Relaxed structures from a DFT study of these cases:
- a 2-atom Rh cluster on TiN(111), with a full layer of O in the places of the next N, and H on one O in three
- a single Rh adatom on TiN(111), with a full layer of O in the places of the next N, and H on one O in three
- a 3-atom Rh cluster on TiN(111), with a full layer of O in the places of the next N, and H on one O in three
- a 4-atom Rh cluster on TiN(111), with a full layer of O in the places of the next N, and H on one O in three
- a 5-atom Rh cluster on TiN(111), with a full layer of O in the places of the next N, and H on one O in three
- a 6-atom Rh cluster on TiN(111), with a full layer of O in the places of the next N, and H on one O in three

They can include metastable forms and reference structures, such as a clean host or a free molecule. Learned potentials proposed many of the starting structures, and made any amorphous part.

A slab (H4N36O24Rh5Ti48, net moment 7.3 μB), relaxed in r2SCAN+rVV10 with the first 48 atoms held:
117
Lattice="10.3475 0 0 -5.1737 8.9612 0 0 0 28.8" pbc="T T F"
O 4.307 1.491 2
O 9.481 1.491 2
O 1.72 2.984 2
O 6.894 2.984 2
O -0.866 4.478 2
O 4.307 4.478 2
O 1.72 5.971 2
O 6.894 5.971 2
O -0.866 7.465 2
O 4.307 7.465 2
O -3.454 8.958 2
O 1.72 8.958 2
Ti 0.858 1.491 2.95
Ti 6.032 1.491 2.95
Ti 3.445 2.984 2.95
Ti 8.618 2.984 2.95
Ti 0.858 4.478 2.95
Ti 6.032 4.478 2.95
Ti -1.729 5.971 2.95
Ti 3.445 5.971 2.95
Ti 0.858 7.465 2.95
Ti 6.031 7.465 2.95
Ti -1.729 8.958 2.95
Ti 3.445 8.958 2.95
N 2.583 1.491 4.17
N 7.756 1.491 4.17
N -0.004 2.984 4.17
N 5.17 2.984 4.17
N 2.583 4.478 4.17
N 7.756 4.478 4.17
N -0.004 5.971 4.17
N 5.17 5.971 4.17
N -2.591 7.465 4.17
N 2.583 7.465 4.17
N -0.004 8.958 4.17
N 5.17 8.958 4.17
Ti 4.307 1.491 5.389
Ti 9.481 1.491 5.389
Ti 1.72 2.984 5.389
Ti 6.894 2.984 5.389
Ti -0.866 4.478 5.389
Ti 4.307 4.478 5.389
Ti 1.72 5.971 5.389
Ti 6.894 5.971 5.389
Ti -0.866 7.465 5.389
Ti 4.307 7.465 5.389
Ti -3.454 8.958 5.389
Ti 1.72 8.958 5.389
N 0.86 1.493 6.612
N 6.028 1.492 6.615
N 3.449 2.982 6.613
N 8.619 2.988 6.612
N 0.858 4.478 6.614
N 6.029 4.472 6.614
N -1.731 5.973 6.616
N 3.445 5.974 6.615
N 0.86 7.466 6.616
N 6.035 7.461 6.615
N -1.732 8.952 6.615
N 3.444 8.955 6.612
Ti 0.002 0 7.826
Ti 2.589 1.489 7.839
Ti 7.757 1.492 7.825
Ti -0.008 2.98 7.841
Ti 2.586 4.476 7.83
Ti 7.749 4.484 7.843
Ti -0.004 5.973 7.839
Ti 5.175 5.965 7.838
Ti -0.011 8.96 7.842
Ti 5.165 2.982 7.863
Ti -2.594 7.46 7.862
Ti 2.582 7.46 7.86
N -0.855 1.511 9.06
N 4.317 1.487 9.065
N 1.705 2.975 9.056
N 6.883 2.988 9.07
N -0.869 4.466 9.062
N 4.315 4.471 9.069
N -3.45 5.98 9.076
N 1.72 5.983 9.064
N -0.873 7.465 9.081
N 4.307 7.463 9.057
N -3.447 8.947 9.071
N 1.717 8.954 9.063
Ti 8.665 0.079 10.227
Ti 6.071 1.438 10.248
Ti 3.387 2.954 10.205
Ti 0.873 4.538 10.223
Ti 3.472 5.914 10.241
Ti 3.47 0.064 10.255
Ti 0.897 1.417 10.258
Ti 8.534 2.985 10.26
Ti 6.068 4.543 10.259
Ti -1.696 5.904 10.251
Ti 0.79 7.459 10.282
Ti 5.957 7.459 10.251
O 2.625 7.504 11.229
O 2.572 1.498 11.285
O 7.768 1.485 11.26
O 2.552 4.428 11.285
O 7.757 4.476 11.275
O -0.011 5.943 11.271
O 5.16 8.959 11.266
O 5.158 0.013 11.365
O -0.006 2.984 11.377
O 5.171 2.988 11.38
O 5.163 5.983 11.379
O -2.59 7.462 11.395
H 0.037 3.048 12.341
H 5.087 3.066 12.346
H 2.644 7.562 12.259
H -2.569 7.453 12.359
Rh 2.776 3.997 13.245
Rh 0.74 8.349 13.228
Rh 4.115 6.148 13.307
Rh 1.658 6.069 13.961
Rh 2.898 8.129 14.359

A slab (H4N36O24Rh5Ti48, net moment 1 μB), relaxed in r2SCAN+rVV10 with the first 48 atoms held:
117
Lattice="10.3475 0 0 -5.1737 8.9612 0 0 0 28.8" pbc="T T F"
O 4.307 1.491 2
O 9.481 1.491 2
O 1.72 2.984 2
O 6.894 2.984 2
O -0.866 4.478 2
O 4.307 4.478 2
O 1.72 5.971 2
O 6.894 5.971 2
O -0.866 7.465 2
O 4.307 7.465 2
O -3.454 8.958 2
O 1.72 8.958 2
Ti 0.858 1.491 2.95
Ti 6.032 1.491 2.95
Ti 3.445 2.984 2.95
Ti 8.618 2.984 2.95
Ti 0.858 4.478 2.95
Ti 6.032 4.478 2.95
Ti -1.729 5.971 2.95
Ti 3.445 5.971 2.95
Ti 0.858 7.465 2.95
Ti 6.031 7.465 2.95
Ti -1.729 8.958 2.95
Ti 3.445 8.958 2.95
N 2.583 1.491 4.17
N 7.756 1.491 4.17
N -0.004 2.984 4.17
N 5.17 2.984 4.17
N 2.583 4.478 4.17
N 7.756 4.478 4.17
N -0.004 5.971 4.17
N 5.17 5.971 4.17
N -2.591 7.465 4.17
N 2.583 7.465 4.17
N -0.004 8.958 4.17
N 5.17 8.958 4.17
Ti 4.307 1.491 5.389
Ti 9.481 1.491 5.389
Ti 1.72 2.984 5.389
Ti 6.894 2.984 5.389
Ti -0.866 4.478 5.389
Ti 4.307 4.478 5.389
Ti 1.72 5.971 5.389
Ti 6.894 5.971 5.389
Ti -0.866 7.465 5.389
Ti 4.307 7.465 5.389
Ti -3.454 8.958 5.389
Ti 1.72 8.958 5.389
N 0.858 1.492 6.609
N 6.03 1.496 6.609
N 3.452 2.986 6.607
N 8.618 2.986 6.619
N 0.855 4.478 6.616
N 6.036 4.476 6.616
N -1.731 5.973 6.619
N 3.445 5.975 6.611
N -4.309 7.465 6.615
N 0.857 7.463 6.616
N -1.731 8.954 6.615
N 3.442 8.957 6.609
Ti 5.175 0.003 7.825
Ti 10.337 0.001 7.828
Ti 2.582 1.503 7.832
Ti 7.747 1.486 7.843
Ti -0.003 2.981 7.84
Ti 2.587 4.476 7.827
Ti 5.17 5.973 7.829
Ti 2.584 7.466 7.846
Ti 5.174 2.982 7.853
Ti -2.583 4.485 7.853
Ti -0.013 5.971 7.85
Ti -2.581 7.459 7.867
N -0.858 1.496 9.059
N 4.319 1.509 9.058
N 1.713 2.976 9.052
N 6.883 2.981 9.064
N -0.88 4.487 9.098
N 4.311 4.469 9.059
N -3.431 5.978 9.095
N 1.735 5.976 9.055
N -0.885 7.447 9.088
N 4.292 7.465 9.062
N -3.455 8.955 9.053
N 1.727 8.952 9.059
Ti 3.476 0.075 10.216
Ti 6.069 1.432 10.244
Ti 8.552 2.948 10.227
Ti 3.366 2.985 10.249
Ti 0.918 4.503 10.204
Ti 6.043 4.53 10.232
Ti 0.806 7.487 10.207
Ti 5.941 7.461 10.248
Ti 8.657 0.063 10.251
Ti 0.902 1.423 10.252
Ti 3.485 5.902 10.252
Ti -1.727 5.912 10.414
O 5.156 0.008 11.346
O 10.339 0.005 11.26
O 2.582 1.502 11.262
O 7.75 1.472 11.269
O 2.591 4.481 11.269
O 0.108 5.95 11.259
O 5.169 5.975 11.271
O -2.649 7.58 11.303
O -0.005 2.978 11.381
O 5.157 2.978 11.383
O 7.694 4.362 11.356
O 2.591 7.467 11.379
H -0.038 2.983 12.347
H 5.173 2.999 12.346
H 2.551 7.5 12.344
H -2.502 7.616 12.31
Rh -2.071 5.401 13.019
Rh 0.203 6.032 13.347
Rh -0.446 8.352 13.345
Rh -2.387 7.276 14.462
Rh -0.262 7.117 15.463

A slab (H4N36O24Rh5Ti48, net moment 1 μB), relaxed in r2SCAN+rVV10 with the first 48 atoms held:
117
Lattice="10.3475 0 0 -5.1737 8.9612 0 0 0 28.8" pbc="T T F"
O 4.307 1.491 2
O 9.481 1.491 2
O 1.72 2.984 2
O 6.894 2.984 2
O -0.866 4.478 2
O 4.307 4.478 2
O 1.72 5.971 2
O 6.894 5.971 2
O -0.866 7.465 2
O 4.307 7.465 2
O -3.454 8.958 2
O 1.72 8.958 2
Ti 0.858 1.491 2.95
Ti 6.032 1.491 2.95
Ti 3.445 2.984 2.95
Ti 8.618 2.984 2.95
Ti 0.858 4.478 2.95
Ti 6.032 4.478 2.95
Ti -1.729 5.971 2.95
Ti 3.445 5.971 2.95
Ti 0.858 7.465 2.95
Ti 6.031 7.465 2.95
Ti -1.729 8.958 2.95
Ti 3.445 8.958 2.95
N 2.583 1.491 4.17
N 7.756 1.491 4.17
N -0.004 2.984 4.17
N 5.17 2.984 4.17
N 2.583 4.478 4.17
N 7.756 4.478 4.17
N -0.004 5.971 4.17
N 5.17 5.971 4.17
N -2.591 7.465 4.17
N 2.583 7.465 4.17
N -0.004 8.958 4.17
N 5.17 8.958 4.17
Ti 4.307 1.491 5.389
Ti 9.481 1.491 5.389
Ti 1.72 2.984 5.389
Ti 6.894 2.984 5.389
Ti -0.866 4.478 5.389
Ti 4.307 4.478 5.389
Ti 1.72 5.971 5.389
Ti 6.894 5.971 5.389
Ti -0.866 7.465 5.389
Ti 4.307 7.465 5.389
Ti -3.454 8.958 5.389
Ti 1.72 8.958 5.389
N 0.858 1.495 6.611
N 6.029 1.492 6.619
N 3.452 2.985 6.615
N 8.618 2.982 6.617
N 0.855 4.476 6.61
N 6.03 4.473 6.615
N -1.73 5.976 6.609
N 3.444 5.973 6.609
N -4.309 7.467 6.607
N 0.858 7.466 6.619
N -1.725 8.957 6.617
N 3.441 8.958 6.616
Ti 2.584 1.493 7.829
Ti -0.003 2.986 7.845
Ti -2.586 4.483 7.826
Ti 2.576 4.481 7.829
Ti -0.013 5.967 7.843
Ti 5.17 5.984 7.832
Ti 2.583 7.462 7.84
Ti 5.173 8.957 7.827
Ti 5.177 0.004 7.853
Ti 7.749 1.49 7.851
Ti 5.179 2.978 7.866
Ti -2.587 7.462 7.852
N 6.881 0.006 9.098
N -0.852 1.496 9.054
N 4.329 1.497 9.095
N 1.705 2.984 9.062
N 6.875 2.965 9.088
N -0.859 4.471 9.059
N 4.306 4.474 9.053
N -3.443 5.989 9.058
N 1.728 5.976 9.059
N -0.878 7.462 9.064
N 4.3 7.456 9.052
N -3.45 8.95 9.059
Ti 3.457 0.049 10.233
Ti 8.678 0.022 10.206
Ti 8.567 3.005 10.209
Ti 6.062 4.555 10.218
Ti -1.692 5.913 10.243
Ti 0.791 7.429 10.228
Ti 5.953 7.465 10.249
Ti 0.897 1.421 10.251
Ti 3.353 2.981 10.25
Ti 0.895 4.543 10.252
Ti 3.488 5.904 10.252
Ti 6.035 1.432 10.411
O 0.005 0 11.269
O 2.582 1.494 11.271
O 7.871 1.47 11.259
O 5.11 3.101 11.304
O 2.578 4.485 11.26
O 7.743 4.488 11.346
O -0.011 5.952 11.269
O 5.168 5.982 11.262
O 0.004 2.986 11.379
O -2.604 7.459 11.384
O 2.582 7.459 11.383
O -0.068 8.842 11.357
H -0.039 3.017 12.345
H 5.26 3.134 12.311
H -2.587 7.481 12.347
H 2.548 7.466 12.348
Rh 5.693 0.919 13.017
Rh 7.968 1.544 13.347
Rh 7.325 3.866 13.345
Rh 5.382 2.795 14.46
Rh 7.505 2.627 15.464

A slab (H4N36O24Rh5Ti48, net moment 1.1 μB), relaxed in r2SCAN+rVV10 with the first 48 atoms held:
117
Lattice="10.3475 0 0 -5.1737 8.9612 0 0 0 28.8" pbc="T T F"
O 4.307 1.491 2
O 9.481 1.491 2
O 1.72 2.984 2
O 6.894 2.984 2
O -0.866 4.478 2
O 4.307 4.478 2
O 1.72 5.971 2
O 6.894 5.971 2
O -0.866 7.465 2
O 4.307 7.465 2
O -3.454 8.958 2
O 1.72 8.958 2
Ti 0.858 1.491 2.95
Ti 6.032 1.491 2.95
Ti 3.445 2.984 2.95
Ti 8.618 2.984 2.95
Ti 0.858 4.478 2.95
Ti 6.032 4.478 2.95
Ti -1.729 5.971 2.95
Ti 3.445 5.971 2.95
Ti 0.858 7.465 2.95
Ti 6.031 7.465 2.95
Ti -1.729 8.958 2.95
Ti 3.445 8.958 2.95
N 2.583 1.491 4.17
N 7.756 1.491 4.17
N -0.004 2.984 4.17
N 5.17 2.984 4.17
N 2.583 4.478 4.17
N 7.756 4.478 4.17
N -0.004 5.971 4.17
N 5.17 5.971 4.17
N -2.591 7.465 4.17
N 2.583 7.465 4.17
N -0.004 8.958 4.17
N 5.17 8.958 4.17
Ti 4.307 1.491 5.389
Ti 9.481 1.491 5.389
Ti 1.72 2.984 5.389
Ti 6.894 2.984 5.389
Ti -0.866 4.478 5.389
Ti 4.307 4.478 5.389
Ti 1.72 5.971 5.389
Ti 6.894 5.971 5.389
Ti -0.866 7.465 5.389
Ti 4.307 7.465 5.389
Ti -3.454 8.958 5.389
Ti 1.72 8.958 5.389
N 0.87 1.485 6.605
N 6.035 1.494 6.617
N -1.715 2.991 6.611
N 3.459 2.978 6.609
N 0.856 4.473 6.618
N 6.045 4.483 6.604
N -1.726 5.977 6.62
N 3.43 5.97 6.596
N 0.841 7.465 6.623
N 6.037 7.464 6.611
N -1.724 8.953 6.621
N 3.431 8.959 6.598
Ti 5.17 0.018 7.845
Ti 10.318 0.009 7.789
Ti 2.599 1.494 7.845
Ti 7.777 1.505 7.832
Ti 0.022 2.955 7.832
Ti 5.198 3.006 7.827
Ti 2.595 4.462 7.823
Ti -0.007 5.953 7.85
Ti 5.143 5.958 7.791
Ti 2.584 7.466 7.812
Ti -2.573 4.477 7.853
Ti -2.578 7.468 7.865
N 1.731 0.012 9.034
N 4.319 4.46 9.039
N 4.252 7.465 9.009
N -0.849 1.504 9.051
N 4.309 1.461 9.103
N 1.719 2.974 9.053
N 6.897 2.991 9.051
N -0.871 4.509 9.108
N -3.431 5.96 9.051
N 1.727 5.983 9.055
N -0.876 7.467 9.136
N 1.734 8.944 9.057
Ti 5.902 7.441 10.133
Ti 8.66 0.069 10.235
Ti 0.881 1.412 10.212
Ti 6.128 1.478 10.214
Ti 3.399 2.986 10.217
Ti 8.575 2.99 10.229
Ti 0.934 4.49 10.215
Ti 6.053 4.541 10.209
Ti 3.47 5.888 10.225
Ti 0.814 7.464 10.28
Ti -1.654 8.942 10.543
Ti -1.697 6.009 10.581
O -2.848 7.519 11.105
O 2.612 4.468 11.249
O 5.147 5.976 11.241
O 5.365 0.124 11.345
O 7.798 1.497 11.253
O 2.563 1.562 11.334
O 7.723 4.407 11.344
O 0.157 5.848 11.34
O 5.178 8.917 11.292
O 0.014 2.963 11.375
O 5.185 2.998 11.373
O 2.629 7.459 11.371
H 0.03 2.954 12.339
H 5.216 3.04 12.336
H 2.662 7.461 12.335
Rh -0.612 7.465 12.438
Rh -2.297 5.725 13.02
Rh -3.884 7.745 12.991
Rh 3.063 0.401 13.051
H -4.5 7.96 14.411
Rh -2.058 7.542 14.701

A slab (H4N36O24Rh5Ti48, net moment 5 μB), relaxed in RPBE with the first 48 atoms held:
117
Lattice="10.3475 0 0 -5.1737 8.9612 0 0 0 28.8" pbc="T T F"
O 4.307 1.491 2
O 9.481 1.491 2
O 1.72 2.984 2
O 6.894 2.984 2
O -0.866 4.478 2
O 4.307 4.478 2
O 1.72 5.971 2
O 6.894 5.971 2
O -0.866 7.465 2
O 4.307 7.465 2
O -3.454 8.958 2
O 1.72 8.958 2
Ti 0.858 1.491 2.95
Ti 6.032 1.491 2.95
Ti 3.445 2.984 2.95
Ti 8.619 2.984 2.95
Ti 0.858 4.478 2.95
Ti 6.032 4.478 2.95
Ti -1.729 5.971 2.95
Ti 3.445 5.971 2.95
Ti 0.858 7.465 2.95
Ti 6.031 7.465 2.95
Ti -1.729 8.958 2.95
Ti 3.445 8.958 2.95
N 2.583 1.491 4.17
N 7.756 1.491 4.17
N -0.004 2.984 4.17
N 5.17 2.984 4.17
N 2.583 4.478 4.17
N 7.756 4.478 4.17
N -0.004 5.971 4.17
N 5.17 5.971 4.17
N -2.591 7.465 4.17
N 2.583 7.465 4.17
N -0.004 8.958 4.17
N 5.17 8.958 4.17
Ti 4.307 1.491 5.389
Ti 9.481 1.491 5.389
Ti 1.72 2.984 5.389
Ti 6.894 2.984 5.389
Ti -0.866 4.478 5.389
Ti 4.307 4.478 5.389
Ti 1.72 5.971 5.389
Ti 6.894 5.971 5.389
Ti -0.866 7.465 5.389
Ti 4.307 7.465 5.389
Ti -3.454 8.958 5.389
Ti 1.72 8.958 5.389
N 0.856 1.493 6.647
N 6.03 1.492 6.647
N 3.447 2.986 6.647
N 8.622 2.983 6.647
N 0.857 4.475 6.647
N 6.033 4.475 6.646
N -1.728 5.974 6.647
N 3.444 5.973 6.646
N 0.861 7.465 6.647
N 6.034 7.464 6.647
N -1.732 8.958 6.646
N 3.443 8.955 6.646
Ti 2.582 1.494 7.893
Ti 7.758 1.491 7.893
Ti -0.003 2.986 7.904
Ti 5.168 2.986 7.9
Ti 2.58 4.48 7.894
Ti 7.76 4.478 7.894
Ti 0 5.971 7.894
Ti 5.167 5.967 7.894
Ti -2.588 7.463 7.902
Ti 2.581 7.461 7.907
Ti -0.007 8.954 7.895
Ti 5.168 8.959 7.893
N -0.861 1.5 9.149
N 4.314 1.499 9.139
N 1.712 2.98 9.14
N 6.887 2.984 9.145
N -0.865 4.468 9.14
N 4.316 4.466 9.141
N -3.45 5.981 9.138
N 1.726 5.982 9.141
N -0.881 7.467 9.142
N 4.296 7.468 9.14
N 1.729 8.95 9.141
N -3.45 8.952 9.144
Ti 3.481 0.069 10.346
Ti 6.07 1.42 10.342
Ti 3.383 2.975 10.329
Ti 0.882 4.52 10.304
Ti 6.077 4.545 10.347
Ti -1.706 5.913 10.329
Ti 3.489 5.92 10.324
Ti 0.791 7.476 10.326
Ti 5.952 7.461 10.342
Ti 8.659 0.066 10.359
Ti 0.894 1.429 10.358
Ti 8.548 2.984 10.359
O 2.583 1.489 11.393
O 7.753 1.49 11.393
O 7.755 4.477 11.394
O 5.173 5.968 11.392
O -0.009 8.959 11.391
O 5.171 8.955 11.393
O -0.001 2.989 11.51
O 5.179 2.979 11.52
O 2.599 4.473 11.465
O -0.017 5.98 11.466
O -2.6 7.471 11.52
O 2.581 7.463 11.508
H 5.216 2.95 12.488
H 0.097 3.16 12.484
H 2.523 7.364 12.478
H -2.644 7.491 12.488
Rh 2.333 4.616 13.572
Rh 0.219 5.771 13.573
Rh 0.424 3.621 15.046
Rh 2.478 4.888 15.942
Rh 0.364 6.033 15.944

A slab (H4N36O24Rh5Ti48, net moment 1.7 μB), relaxed in PBEsol with the first 48 atoms held:
117
Lattice="10.3475 0 0 -5.1737 8.9612 0 0 0 28.8" pbc="T T F"
O 4.307 1.491 2
O 9.481 1.491 2
O 1.72 2.984 2
O 6.894 2.984 2
O -0.866 4.478 2
O 4.307 4.478 2
O 1.72 5.971 2
O 6.894 5.971 2
O -0.866 7.465 2
O 4.307 7.465 2
O -3.454 8.958 2
O 1.72 8.958 2
Ti 0.858 1.491 2.95
Ti 6.032 1.491 2.95
Ti 3.445 2.984 2.95
Ti 8.619 2.984 2.95
Ti 0.858 4.478 2.95
Ti 6.032 4.478 2.95
Ti -1.729 5.971 2.95
Ti 3.445 5.971 2.95
Ti 0.858 7.465 2.95
Ti 6.031 7.465 2.95
Ti -1.729 8.958 2.95
Ti 3.445 8.958 2.95
N 2.583 1.491 4.17
N 7.756 1.491 4.17
N -0.004 2.984 4.17
N 5.17 2.984 4.17
N 2.583 4.478 4.17
N 7.756 4.478 4.17
N -0.004 5.971 4.17
N 5.17 5.971 4.17
N -2.591 7.465 4.17
N 2.583 7.465 4.17
N -0.004 8.958 4.17
N 5.17 8.958 4.17
Ti 4.307 1.491 5.389
Ti 9.481 1.491 5.389
Ti 1.72 2.984 5.389
Ti 6.894 2.984 5.389
Ti -0.866 4.478 5.389
Ti 4.307 4.478 5.389
Ti 1.72 5.971 5.389
Ti 6.894 5.971 5.389
Ti -0.866 7.465 5.389
Ti 4.307 7.465 5.389
Ti -3.454 8.958 5.389
Ti 1.72 8.958 5.389
N 0.859 1.498 6.593
N 6.031 1.483 6.601
N -1.724 2.987 6.594
N 3.446 2.983 6.597
N 0.861 4.486 6.606
N 6.026 4.468 6.589
N -1.726 5.974 6.603
N 3.437 5.972 6.605
N 0.861 7.463 6.607
N 6.024 7.462 6.589
N -1.727 8.952 6.602
N 3.44 8.95 6.601
Ti 0.007 0.004 7.79
Ti 2.584 1.485 7.807
Ti 7.764 1.496 7.792
Ti -0.004 2.988 7.811
Ti 5.169 2.974 7.82
Ti 2.583 4.465 7.813
Ti 7.74 4.475 7.796
Ti -0.002 5.981 7.833
Ti 5.177 5.957 7.798
Ti -2.618 7.463 7.8
Ti -0.006 8.944 7.833
Ti 2.567 7.455 7.856
N -0.857 1.509 9.014
N 4.316 1.489 9.015
N 1.7 2.982 9.027
N 6.877 2.989 9.017
N -0.863 4.46 9.018
N 4.306 4.472 9.027
N 6.885 5.981 9.006
N 4.315 7.462 8.999
N -3.446 8.949 9.014
N 1.707 6 9.091
N -0.836 7.466 9.069
N 1.705 8.931 9.068
Ti -1.749 5.912 10.144
Ti 3.455 0.051 10.179
Ti 8.647 0.085 10.203
Ti 0.9 1.423 10.2
Ti 6.073 1.454 10.177
Ti 3.39 2.933 10.168
Ti 8.533 3.004 10.188
Ti 0.902 4.517 10.216
Ti 6.06 4.544 10.196
Ti 3.475 5.93 10.221
Ti 5.969 7.476 10.172
Ti 0.897 7.469 10.556
O 2.568 1.486 11.216
O 7.775 1.506 11.213
O 7.737 4.468 11.202
O 2.779 7.526 11.158
O -5.17 8.957 11.215
O 5.077 0.095 11.317
O -0.021 2.973 11.329
O 5.175 2.991 11.326
O 2.617 4.361 11.275
O -0.183 5.895 11.252
O 5.218 5.988 11.292
O -2.602 7.464 11.317
H -0.042 2.999 12.303
H 5.168 3.009 12.3
H -2.569 7.441 12.291
Rh 3.904 6.734 12.793
Rh 0.835 6.144 12.949
Rh 0.948 8.518 12.973
Rh 2.685 4.739 13.266
H 2.553 8.338 13.594
Rh 2.319 7.066 14.677

A slab (H4N36O24Rh5Ti48, net moment 1.9 μB), relaxed in RPBE with the first 48 atoms held:
117
Lattice="10.3475 0 0 -5.1737 8.9612 0 0 0 28.8" pbc="T T F"
O 4.307 1.491 2
O 9.481 1.491 2
O 1.72 2.984 2
O 6.894 2.984 2
O -0.866 4.478 2
O 4.307 4.478 2
O 1.72 5.971 2
O 6.894 5.971 2
O -0.866 7.465 2
O 4.307 7.465 2
O -3.454 8.958 2
O 1.72 8.958 2
Ti 0.858 1.491 2.95
Ti 6.032 1.491 2.95
Ti 3.445 2.984 2.95
Ti 8.619 2.984 2.95
Ti 0.858 4.478 2.95
Ti 6.032 4.478 2.95
Ti -1.729 5.971 2.95
Ti 3.445 5.971 2.95
Ti 0.858 7.465 2.95
Ti 6.031 7.465 2.95
Ti -1.729 8.958 2.95
Ti 3.445 8.958 2.95
N 2.583 1.491 4.17
N 7.756 1.491 4.17
N -0.004 2.984 4.17
N 5.17 2.984 4.17
N 2.583 4.478 4.17
N 7.756 4.478 4.17
N -0.004 5.971 4.17
N 5.17 5.971 4.17
N -2.591 7.465 4.17
N 2.583 7.465 4.17
N -0.004 8.958 4.17
N 5.17 8.958 4.17
Ti 4.307 1.491 5.389
Ti 9.481 1.491 5.389
Ti 1.72 2.984 5.389
Ti 6.894 2.984 5.389
Ti -0.866 4.478 5.389
Ti 4.307 4.478 5.389
Ti 1.72 5.971 5.389
Ti 6.894 5.971 5.389
Ti -0.866 7.465 5.389
Ti 4.307 7.465 5.389
Ti -3.454 8.958 5.389
Ti 1.72 8.958 5.389
N 0.857 1.494 6.645
N 6.029 1.492 6.649
N 3.452 2.985 6.644
N 8.618 2.983 6.65
N 0.857 4.476 6.646
N 6.033 4.474 6.648
N -1.731 5.971 6.649
N 3.444 5.976 6.645
N -4.311 7.466 6.645
N 0.858 7.464 6.648
N -1.729 8.955 6.647
N 3.44 8.959 6.646
Ti 2.586 1.497 7.89
Ti 7.747 1.493 7.906
Ti -0.008 2.988 7.903
Ti 5.175 2.984 7.914
Ti 2.584 4.476 7.883
Ti 7.759 4.476 7.896
Ti -0.007 5.969 7.899
Ti 5.17 5.971 7.885
Ti -2.586 7.463 7.911
Ti 2.581 7.467 7.905
Ti -0.004 8.956 7.895
Ti 5.164 8.957 7.881
N -0.864 1.502 9.142
N 4.316 1.502 9.144
N 1.715 2.978 9.13
N -0.867 4.466 9.148
N 4.315 4.47 9.14
N -3.447 5.978 9.142
N 1.732 5.978 9.137
N -0.878 7.461 9.145
N 4.292 7.468 9.139
N -3.451 8.952 9.133
N 1.725 8.952 9.145
N 6.881 2.982 9.153
Ti 3.473 0.064 10.336
Ti 8.653 0.071 10.345
Ti 0.9 1.422 10.339
Ti 3.368 2.984 10.343
Ti 8.543 2.978 10.346
Ti 0.914 4.514 10.307
Ti 6.068 4.54 10.338
Ti -1.701 5.917 10.344
Ti 3.491 5.901 10.344
Ti 0.798 7.481 10.319
Ti 5.946 7.467 10.341
Ti 6.063 1.426 10.353
O 10.34 0.002 11.383
O 2.58 1.5 11.39
O 7.754 1.484 11.402
O 2.591 4.48 11.393
O 0.05 5.937 11.406
O 5.171 5.979 11.394
O -2.632 7.506 11.433
O -0.001 2.973 11.513
O 5.161 2.987 11.523
O 7.736 4.468 11.519
O 2.592 7.468 11.513
O -0.028 8.949 11.506
H -2.517 7.396 12.434
H -0.013 2.947 12.483
H 5.154 3.002 12.492
H 2.583 7.51 12.483
Rh -2.202 5.377 13.432
Rh 0.124 6.001 13.535
Rh -0.523 8.34 13.618
Rh -2.367 7.249 14.924
Rh -0.108 7.064 15.742

A slab (H4N36O24Rh5Ti48, net moment 1.2 μB), relaxed in PBEsol with the first 48 atoms held:
117
Lattice="10.3475 0 0 -5.1737 8.9612 0 0 0 28.8" pbc="T T F"
O 4.307 1.491 2
O 9.481 1.491 2
O 1.72 2.984 2
O 6.894 2.984 2
O -0.866 4.478 2
O 4.307 4.478 2
O 1.72 5.971 2
O 6.894 5.971 2
O -0.866 7.465 2
O 4.307 7.465 2
O -3.454 8.958 2
O 1.72 8.958 2
Ti 0.858 1.491 2.95
Ti 6.032 1.491 2.95
Ti 3.445 2.984 2.95
Ti 8.619 2.984 2.95
Ti 0.858 4.478 2.95
Ti 6.032 4.478 2.95
Ti -1.729 5.971 2.95
Ti 3.445 5.971 2.95
Ti 0.858 7.465 2.95
Ti 6.031 7.465 2.95
Ti -1.729 8.958 2.95
Ti 3.445 8.958 2.95
N 2.583 1.491 4.17
N 7.756 1.491 4.17
N -0.004 2.984 4.17
N 5.17 2.984 4.17
N 2.583 4.478 4.17
N 7.756 4.478 4.17
N -0.004 5.971 4.17
N 5.17 5.971 4.17
N -2.591 7.465 4.17
N 2.583 7.465 4.17
N -0.004 8.958 4.17
N 5.17 8.958 4.17
Ti 4.307 1.491 5.389
Ti 9.481 1.491 5.389
Ti 1.72 2.984 5.389
Ti 6.894 2.984 5.389
Ti -0.866 4.478 5.389
Ti 4.307 4.478 5.389
Ti 1.72 5.971 5.389
Ti 6.894 5.971 5.389
Ti -0.866 7.465 5.389
Ti 4.307 7.465 5.389
Ti -3.454 8.958 5.389
Ti 1.72 8.958 5.389
N 0.857 1.493 6.597
N 6.03 1.495 6.597
N 3.452 2.985 6.593
N 8.619 2.986 6.605
N 0.854 4.479 6.602
N 6.036 4.475 6.603
N -1.731 5.974 6.607
N 3.444 5.976 6.598
N -4.308 7.466 6.601
N 0.857 7.463 6.603
N -1.73 8.954 6.603
N 3.442 8.957 6.596
Ti 5.173 0.002 7.806
Ti 10.337 -0.001 7.803
Ti 2.584 1.502 7.808
Ti 7.749 1.488 7.817
Ti -0.004 2.984 7.824
Ti 5.174 2.983 7.834
Ti -2.585 4.485 7.829
Ti 2.586 4.475 7.801
Ti -0.012 5.971 7.827
Ti 5.171 5.973 7.804
Ti -2.583 7.46 7.848
Ti 2.583 7.468 7.827
N -0.859 1.497 9.025
N 4.316 1.507 9.026
N 1.715 2.975 9.016
N 6.882 2.98 9.031
N 4.313 4.47 9.025
N 1.735 5.978 9.02
N 4.292 7.466 9.028
N -3.452 8.955 9.021
N 1.728 8.953 9.025
N -0.878 4.486 9.061
N -3.434 5.978 9.057
N -0.886 7.448 9.055
Ti 3.474 0.072 10.186
Ti 8.657 0.067 10.207
Ti 0.904 1.422 10.208
Ti 6.069 1.431 10.199
Ti 3.365 2.983 10.202
Ti 8.55 2.953 10.186
Ti 0.921 4.501 10.161
Ti 6.048 4.533 10.191
Ti 3.487 5.9 10.205
Ti 0.807 7.487 10.167
Ti 5.94 7.46 10.207
Ti -1.725 5.913 10.346
O 10.338 0.006 11.214
O 2.58 1.504 11.222
O 7.752 1.475 11.225
O 2.594 4.479 11.224
O 0.116 5.947 11.219
O 5.165 5.974 11.226
O 5.167 0.013 11.324
O -0.005 2.977 11.33
O 5.157 2.98 11.33
O 7.688 4.365 11.335
O 2.593 7.468 11.326
O -2.659 7.568 11.256
H -0.049 3.009 12.305
H 5.175 3 12.303
H 2.514 7.504 12.3
H -2.476 7.593 12.285
Rh -2.042 5.384 12.951
Rh -0.483 8.322 13.234
Rh 0.216 6.028 13.273
Rh -2.379 7.223 14.393
Rh -0.234 7.127 15.371
